Relaxed structures: I4/mmm In(101) on P6/mmm YB2(10-11)

5 cells of In(101) on 3 of YB2(10-11), with [010] along [1-210]; the film is strained by −0.1% and −0.3% in the plane and +0.5% along its normal. The learned potential PET-MAD placed the film on the substrate, for up to three pairs of terminations. DFT then relaxed up to 6 Å on each side of the interface, with the rest of the substrate held and the rest of the film rigid, and the same atoms of each slab alone.

The interface (B36In25Y18), relaxed in r2SCAN+rVV10:
79
Lattice="3.2958 0 0 -1.6479 14.402 0 0 0 38.4" pbc="T T F"
Y 1.649 1.038 6.646
Y 0.001 5.839 6.646
Y 1.648 10.639 6.646
B 0.002 3.169 6.687
B 1.65 7.969 6.687
B 0.002 12.77 6.687
B 1.649 3.718 7.152
B 0.001 8.519 7.152
B 1.649 13.319 7.152
B 0 0.155 8.694
B 1.648 4.955 8.694
B 0 9.756 8.694
Y 0 2.795 9.132
Y 1.648 7.595 9.132
Y 0 12.396 9.132
B 1.647 0.694 9.419
B -0.001 5.494 9.419
B 1.647 10.295 9.419
B 1.649 1.82 10.999
B 0.001 6.621 10.999
B 1.649 11.421 10.999
Y 1.648 4.51 11.372
Y 0 9.311 11.372
Y 1.648 14.112 11.372
B 0 2.393 11.755
B 1.648 7.194 11.755
B 0 11.994 11.755
B 0 3.524 13.285
B 1.648 8.325 13.285
B 0 13.126 13.285
Y 1.648 1.407 13.667
Y 0 6.207 13.667
Y 1.648 11.008 13.667
B 1.649 4.086 14.036
B 0.001 8.893 14.035
B 1.649 13.693 14.037
B 0 0.412 15.591
B 1.648 5.207 15.565
B -0.001 10.014 15.589
Y 0.001 3.124 15.945
Y 1.648 7.942 15.919
Y 0 12.713 15.924
B 1.649 0.95 16.346
B 0.001 5.765 16.313
B 1.649 10.553 16.346
B 0.001 6.921 17.726
B 1.65 2.102 17.837
B 1.649 11.691 17.787
Y 1.65 4.839 18.322
B 1.647 7.425 18.338
Y 1.648 14.378 18.315
B 0.002 2.658 18.42
B 0.001 12.211 18.361
Y 0 9.579 18.457
In 1.651 1.769 20.492
In 1.662 7.255 20.691
In -0.002 12.86 20.712
In 0.006 4.342 21.03
In 1.629 10.247 21.358
In 1.671 12.799 23.521
In 1.663 1.235 23.582
In 1.609 7.017 23.664
In -0.025 4.119 23.906
In -0.014 9.882 23.913
In 3.238 0.233 26.393
In 1.59 3.114 26.393
In -0.058 5.994 26.393
In 1.59 8.874 26.393
In -0.058 11.755 26.393
In -0.054 2.124 29.036
In 1.593 5.005 29.036
In -0.054 7.885 29.036
In 1.593 10.765 29.036
In -0.054 13.646 29.036
In 1.598 1.147 31.747
In -0.05 4.028 31.747
In 1.598 6.908 31.747
In -0.05 9.789 31.747
In 1.598 12.669 31.747

The strained slab of I4/mmm In(101) alone (In25), relaxed in r2SCAN+rVV10:
25
Lattice="3.2958 0 0 -1.6479 14.402 0 0 0 24" pbc="T T F"
In 0.036 1.934 6.66
In 1.682 4.814 6.661
In 0.055 7.693 6.657
In 1.7 10.573 6.662
In 0.038 13.454 6.667
In 1.688 0.945 9.364
In 0.039 3.828 9.365
In 1.71 6.711 9.362
In 0.069 9.59 9.365
In 1.712 12.466 9.368
In 1.7 2.862 11.989
In 0.052 5.743 11.989
In 1.7 8.623 11.989
In 0.052 11.504 11.989
In -1.596 14.384 11.989
In 0.055 1.873 14.631
In 1.703 4.753 14.631
In 0.055 7.634 14.631
In 1.703 10.514 14.631
In 0.055 13.395 14.631
In 1.707 0.896 17.343
In 0.059 3.777 17.343
In 1.707 6.657 17.343
In 0.059 9.537 17.343
In 1.707 12.418 17.343
